Relaxed surfaces of Hf2ZnN (Cmcm)

Miller indices refer to the conventional cell with roughly a = 3.2 Å, b = 17.1 Å, c = 4.4 Å. A slab's termination, or an adsorbate's site, needn't be the most stable one. Unless it was free, the lattice is the bulk crystal's, which may come from another functional.

A (150) slab (16 Hf, 8 N and 8 Zn atoms), relaxed in r2SCAN:
32
Lattice="4.3757 0 0 0 11.7013 0 0 0 22.9217" pbc="T T F"
Zn 1.094 4.795 7.676
N 3.282 0.869 7.768
Hf 1.094 0.736 7.912
N 1.094 10.224 7.881
Hf 3.282 3.03 7.966
Hf 1.094 8.012 8.131
Hf 3.282 10.391 8.155
Zn 3.282 5.976 8.342
Zn 1.094 2.878 9.774
Hf 3.282 0.908 10.213
Hf 1.094 10.288 10.246
N 1.094 8.019 10.267
N 3.282 10.349 10.334
Hf 1.094 5.747 10.376
Hf 3.282 8.091 10.389
Zn 3.282 3.816 10.736
Zn 1.094 0.634 12.186
Hf 1.094 8.061 12.533
Hf 3.282 10.404 12.546
N 1.094 5.803 12.588
Hf 1.094 3.542 12.709
Hf 3.282 5.863 12.676
N 3.282 8.133 12.655
Zn 3.282 1.572 13.148
Zn 1.094 10.176 14.58
Hf 1.094 5.76 14.766
Hf 3.282 8.14 14.79
Hf 1.094 1.421 14.956
Hf 3.282 3.714 15.01
N 3.282 5.927 15.041
N 1.094 3.581 15.154
Zn 3.282 11.357 15.245

A (150) slab with H added as an adsorbate (1 H, 32 Hf, 16 N and 16 Zn atoms), relaxed in r2SCAN with the first 32 atoms held:
65
Lattice="8.7515 0 0 0 11.7013 0 0 0 22.9217" pbc="T T F"
Zn 1.094 4.795 6.426
Zn 5.47 4.795 6.426
N 3.282 0.869 6.518
N 7.658 0.869 6.518
N 1.094 10.224 6.631
N 5.47 10.224 6.631
Hf 1.094 0.736 6.662
Hf 5.47 0.736 6.662
Hf 3.282 3.03 6.716
Hf 7.658 3.03 6.716
Hf 1.094 8.012 6.881
Hf 5.47 8.012 6.881
Hf 3.282 10.391 6.905
Hf 7.658 10.391 6.905
Zn 3.282 5.976 7.092
Zn 7.658 5.976 7.092
Zn 1.094 2.878 8.524
Zn 5.47 2.878 8.524
Hf 3.282 0.908 8.963
Hf 7.658 0.908 8.963
N 1.094 8.019 9.017
N 5.47 8.019 9.017
Hf 1.094 10.288 8.996
Hf 5.47 10.288 8.996
Hf 1.094 5.747 9.126
Hf 5.47 5.747 9.126
Hf 3.282 8.091 9.139
Hf 7.658 8.091 9.139
N 3.282 10.349 9.084
N 7.658 10.349 9.084
Zn 3.282 3.816 9.486
Zn 7.658 3.816 9.486
Zn 1.078 0.623 10.979
Zn 5.486 0.623 10.98
N 1.094 5.801 11.347
N 5.469 5.801 11.346
Hf 1.09 8.061 11.278
Hf 5.474 8.061 11.278
Hf 3.282 10.425 11.299
Hf 7.658 10.394 11.301
Hf 3.282 5.873 11.419
Hf 7.657 5.864 11.416
N 3.282 8.139 11.406
N 7.658 8.125 11.398
Hf 1.089 3.543 11.461
Hf 5.475 3.543 11.461
Zn 3.282 1.643 11.792
Zn 7.658 1.584 11.909
Zn 1.047 10.179 13.326
Zn 5.517 10.18 13.326
Hf 1.084 5.776 13.519
Hf 5.479 5.776 13.519
Hf 7.657 8.131 13.534
Hf 3.282 8.159 13.537
Hf 1.3 1.439 13.755
Hf 5.263 1.439 13.755
Hf 7.657 3.677 13.774
Hf 3.282 3.783 13.769
N 7.657 5.904 13.786
N 3.281 5.978 13.78
N 1.096 3.617 13.886
N 5.467 3.616 13.886
Zn 3.282 11.093 13.984
Zn 7.658 11.532 13.963
H 3.29 1.973 14.678

A (150) slab with H added as an adsorbate (1 H, 32 Hf, 16 N and 16 Zn atoms), relaxed in r2SCAN with the first 32 atoms held:
65
Lattice="8.7515 0 0 0 11.7013 0 0 0 22.9217" pbc="T T F"
Zn 1.094 4.795 6.426
Zn 5.47 4.795 6.426
N 3.282 0.869 6.518
N 7.658 0.869 6.518
N 1.094 10.224 6.631
N 5.47 10.224 6.631
Hf 1.094 0.736 6.662
Hf 5.47 0.736 6.662
Hf 3.282 3.03 6.716
Hf 7.658 3.03 6.716
Hf 1.094 8.012 6.881
Hf 5.47 8.012 6.881
Hf 3.282 10.391 6.905
Hf 7.658 10.391 6.905
Zn 3.282 5.976 7.092
Zn 7.658 5.976 7.092
Zn 1.094 2.878 8.524
Zn 5.47 2.878 8.524
Hf 3.282 0.908 8.963
Hf 7.658 0.908 8.963
N 1.094 8.019 9.017
N 5.47 8.019 9.017
Hf 1.094 10.288 8.996
Hf 5.47 10.288 8.996
Hf 1.094 5.747 9.126
Hf 5.47 5.747 9.126
Hf 3.282 8.091 9.139
Hf 7.658 8.091 9.139
N 3.282 10.349 9.084
N 7.658 10.349 9.084
Zn 3.282 3.816 9.486
Zn 7.658 3.816 9.486
Zn 5.47 0.682 10.89
Zn 1.094 0.567 10.996
Hf 1.094 8.027 11.24
N 1.094 5.765 11.343
Hf 5.47 8.063 11.289
Hf 3.339 10.406 11.29
Hf 7.601 10.406 11.29
Hf 1.094 3.523 11.439
N 5.47 5.815 11.373
Hf 3.284 5.861 11.437
Hf 7.656 5.861 11.437
N 3.276 8.138 11.424
N 7.664 8.138 11.424
Hf 5.47 3.556 11.46
Zn 3.286 1.576 11.887
Zn 7.653 1.576 11.887
Zn 1.094 10.289 13.17
Zn 5.47 10.062 13.442
Hf 5.47 5.78 13.546
Hf 1.094 5.771 13.551
Hf 3.103 8.13 13.563
Hf 7.836 8.13 13.563
Hf 1.094 1.432 13.716
Hf 5.47 1.425 13.691
Hf 3.291 3.716 13.756
Hf 7.649 3.716 13.756
N 3.289 5.923 13.785
N 7.65 5.923 13.785
N 1.094 3.582 13.868
N 5.47 3.611 13.899
Zn 3.306 11.353 13.986
Zn 7.633 11.353 13.986
H 1.094 7.56 14.549

A (150) slab with H added as an adsorbate (1 H, 32 Hf, 16 N and 16 Zn atoms), relaxed in r2SCAN with the first 32 atoms held:
65
Lattice="8.7515 0 0 0 11.7013 0 0 0 22.9217" pbc="T T F"
Zn 1.094 4.795 6.426
Zn 5.47 4.795 6.426
N 3.282 0.869 6.518
N 7.658 0.869 6.518
N 1.094 10.224 6.631
N 5.47 10.224 6.631
Hf 1.094 0.736 6.662
Hf 5.47 0.736 6.662
Hf 3.282 3.03 6.716
Hf 7.658 3.03 6.716
Hf 1.094 8.012 6.881
Hf 5.47 8.012 6.881
Hf 3.282 10.391 6.905
Hf 7.658 10.391 6.905
Zn 3.282 5.976 7.092
Zn 7.658 5.976 7.092
Zn 1.094 2.878 8.524
Zn 5.47 2.878 8.524
Hf 3.282 0.908 8.963
Hf 7.658 0.908 8.963
N 1.094 8.019 9.017
N 5.47 8.019 9.017
Hf 1.094 10.288 8.996
Hf 5.47 10.288 8.996
Hf 1.094 5.747 9.126
Hf 5.47 5.747 9.126
Hf 3.282 8.091 9.139
Hf 7.658 8.091 9.139
N 3.282 10.349 9.084
N 7.658 10.349 9.084
Zn 3.282 3.816 9.486
Zn 7.658 3.816 9.486
Zn 5.47 0.636 10.941
Zn 1.094 0.619 10.968
N 5.47 5.805 11.338
Hf 1.094 8.075 11.263
Hf 5.47 8.065 11.277
Hf 3.294 10.409 11.293
Hf 7.645 10.409 11.293
N 1.094 5.821 11.351
Hf 3.285 5.859 11.419
Hf 7.654 5.859 11.419
N 3.282 8.124 11.401
N 7.657 8.124 11.401
Hf 1.094 3.547 11.46
Hf 5.47 3.543 11.464
Zn 3.282 1.583 11.902
Zn 7.658 1.583 11.902
Zn 1.094 10.304 13.228
Zn 5.47 10.192 13.324
Hf 1.094 5.745 13.517
Hf 5.47 5.769 13.514
H 1.094 7.805 13.501
Hf 3.323 8.142 13.533
Hf 7.616 8.142 13.533
Hf 1.094 1.449 13.732
Hf 5.47 1.43 13.712
Hf 3.288 3.724 13.766
Hf 7.651 3.724 13.766
N 3.282 5.938 13.792
N 7.657 5.938 13.792
N 1.094 3.585 13.913
N 5.47 3.591 13.911
Zn 3.285 11.362 13.994
Zn 7.654 11.362 13.994

A (150) slab with H added as an adsorbate (1 H, 32 Hf, 16 N and 16 Zn atoms), relaxed in r2SCAN with the first 32 atoms held:
65
Lattice="8.7515 0 0 0 11.7013 0 0 0 22.9217" pbc="T T F"
Zn 1.094 4.795 6.426
Zn 5.47 4.795 6.426
N 3.282 0.869 6.518
N 7.658 0.869 6.518
N 1.094 10.224 6.631
N 5.47 10.224 6.631
Hf 1.094 0.736 6.662
Hf 5.47 0.736 6.662
Hf 3.282 3.03 6.716
Hf 7.658 3.03 6.716
Hf 1.094 8.012 6.881
Hf 5.47 8.012 6.881
Hf 3.282 10.391 6.905
Hf 7.658 10.391 6.905
Zn 3.282 5.976 7.092
Zn 7.658 5.976 7.092
Zn 1.094 2.878 8.524
Zn 5.47 2.878 8.524
Hf 3.282 0.908 8.963
Hf 7.658 0.908 8.963
N 1.094 8.019 9.017
N 5.47 8.019 9.017
Hf 1.094 10.288 8.996
Hf 5.47 10.288 8.996
Hf 1.094 5.747 9.126
Hf 5.47 5.747 9.126
Hf 3.282 8.091 9.139
Hf 7.658 8.091 9.139
N 3.282 10.349 9.084
N 7.658 10.349 9.084
Zn 3.282 3.816 9.486
Zn 7.658 3.816 9.486
Zn 5.464 0.625 10.927
Zn 1.096 0.697 10.855
N 1.094 5.798 11.338
N 5.464 5.81 11.349
Hf 1.1 8.048 11.288
Hf 5.468 8.063 11.273
Hf 3.24 10.398 11.307
Hf 7.697 10.406 11.295
Hf 1.089 3.538 11.441
Hf 5.476 3.541 11.449
Hf 3.285 5.862 11.422
Hf 7.654 5.857 11.421
N 3.287 8.126 11.417
N 7.665 8.137 11.416
Zn 3.288 1.59 11.859
Zn 7.657 1.558 11.885
Zn 5.47 10.184 13.305
Hf 1.093 5.739 13.501
Hf 5.469 5.741 13.525
Hf 7.618 8.119 13.534
Zn 1.142 10.084 13.531
Hf 3.221 8.138 13.592
Hf 1.074 1.413 13.657
Hf 5.507 1.422 13.693
Hf 3.283 3.693 13.751
Hf 7.663 3.702 13.753
N 3.278 5.906 13.772
N 7.656 5.915 13.788
N 1.097 3.566 13.889
N 5.475 3.573 13.899
Zn 7.675 11.337 14.014
Zn 3.325 11.442 13.954
H 2.123 9.162 14.843

A (150) slab with N added as an adsorbate (32 Hf, 17 N and 16 Zn atoms), relaxed in r2SCAN with the first 32 atoms held:
65
Lattice="8.7515 0 0 0 11.7013 0 0 0 22.9217" pbc="T T F"
Zn 1.094 4.795 6.426
Zn 5.47 4.795 6.426
N 3.282 0.869 6.518
N 7.658 0.869 6.518
N 1.094 10.224 6.631
N 5.47 10.224 6.631
Hf 1.094 0.736 6.662
Hf 5.47 0.736 6.662
Hf 3.282 3.03 6.716
Hf 7.658 3.03 6.716
Hf 1.094 8.012 6.881
Hf 5.47 8.012 6.881
Hf 3.282 10.391 6.905
Hf 7.658 10.391 6.905
Zn 3.282 5.976 7.092
Zn 7.658 5.976 7.092
Zn 1.094 2.878 8.524
Zn 5.47 2.878 8.524
Hf 3.282 0.908 8.963
Hf 7.658 0.908 8.963
N 1.094 8.019 9.017
N 5.47 8.019 9.017
Hf 1.094 10.288 8.996
Hf 5.47 10.288 8.996
Hf 1.094 5.747 9.126
Hf 5.47 5.747 9.126
Hf 3.282 8.091 9.139
Hf 7.658 8.091 9.139
N 3.282 10.349 9.084
N 7.658 10.349 9.084
Zn 3.282 3.816 9.486
Zn 7.658 3.816 9.486
Zn 1.09 0.587 11.044
Zn 5.473 0.586 11.044
Hf 1.098 8.047 11.286
Hf 5.465 8.047 11.286
Hf 3.282 10.386 11.299
Hf 7.658 10.382 11.285
Hf 1.11 3.542 11.44
Hf 5.454 3.542 11.44
N 1.091 5.792 11.353
N 5.472 5.792 11.353
Hf 3.282 5.869 11.425
Hf 7.657 5.877 11.427
N 3.282 8.134 11.413
N 7.658 8.131 11.407
Zn 7.657 1.747 11.639
Zn 3.282 1.585 11.893
Zn 1.124 10.194 13.325
Zn 5.439 10.195 13.325
Hf 1.081 5.761 13.528
Hf 5.482 5.761 13.528
Hf 3.282 8.117 13.556
Hf 7.657 8.149 13.55
Hf 0.946 1.443 13.791
Hf 5.618 1.443 13.79
Hf 7.657 3.646 13.762
Hf 3.282 3.695 13.762
N 3.282 5.911 13.793
N 7.657 5.956 13.798
N 1.106 3.599 13.867
N 5.458 3.599 13.867
Zn 3.282 11.453 13.992
Zn 7.657 11.116 14.084
N 7.658 1.495 14.298

A (150) slab with N added as an adsorbate (32 Hf, 17 N and 16 Zn atoms), relaxed in r2SCAN with the first 32 atoms held:
65
Lattice="8.7515 0 0 0 11.7013 0 0 0 22.9217" pbc="T T F"
Zn 1.094 4.795 6.426
Zn 5.47 4.795 6.426
N 3.282 0.869 6.518
N 7.658 0.869 6.518
N 1.094 10.224 6.631
N 5.47 10.224 6.631
Hf 1.094 0.736 6.662
Hf 5.47 0.736 6.662
Hf 3.282 3.03 6.716
Hf 7.658 3.03 6.716
Hf 1.094 8.012 6.881
Hf 5.47 8.012 6.881
Hf 3.282 10.391 6.905
Hf 7.658 10.391 6.905
Zn 3.282 5.976 7.092
Zn 7.658 5.976 7.092
Zn 1.094 2.878 8.524
Zn 5.47 2.878 8.524
Hf 3.282 0.908 8.963
Hf 7.658 0.908 8.963
N 1.094 8.019 9.017
N 5.47 8.019 9.017
Hf 1.094 10.288 8.996
Hf 5.47 10.288 8.996
Hf 1.094 5.747 9.126
Hf 5.47 5.747 9.126
Hf 3.282 8.091 9.139
Hf 7.658 8.091 9.139
N 3.282 10.349 9.084
N 7.658 10.349 9.084
Zn 3.282 3.816 9.486
Zn 7.658 3.816 9.486
Zn 1.094 0.669 10.885
Zn 5.47 0.687 10.892
Hf 1.094 8.085 11.294
Hf 5.47 8.074 11.278
Hf 3.345 10.443 11.287
Hf 7.594 10.443 11.287
Hf 1.094 3.54 11.449
N 1.094 5.844 11.369
Hf 3.289 5.841 11.412
N 5.47 5.829 11.366
Hf 7.651 5.841 11.412
N 3.274 8.127 11.427
N 7.666 8.127 11.427
Hf 5.47 3.552 11.459
Zn 3.281 1.583 11.891
Zn 7.658 1.583 11.891
Zn 5.47 10.153 13.368
Zn 1.094 10.3 13.365
Hf 1.094 5.809 13.518
Hf 5.47 5.763 13.534
Hf 3.214 8.144 13.549
Hf 7.725 8.144 13.549
N 1.094 8.031 13.625
Hf 1.094 1.439 13.681
Hf 5.47 1.429 13.688
Hf 3.273 3.723 13.746
Hf 7.666 3.723 13.746
N 3.293 5.946 13.762
N 7.646 5.946 13.762
N 1.094 3.598 13.928
N 5.47 3.599 13.896
Zn 3.295 11.365 14.007
Zn 7.644 11.365 14.007
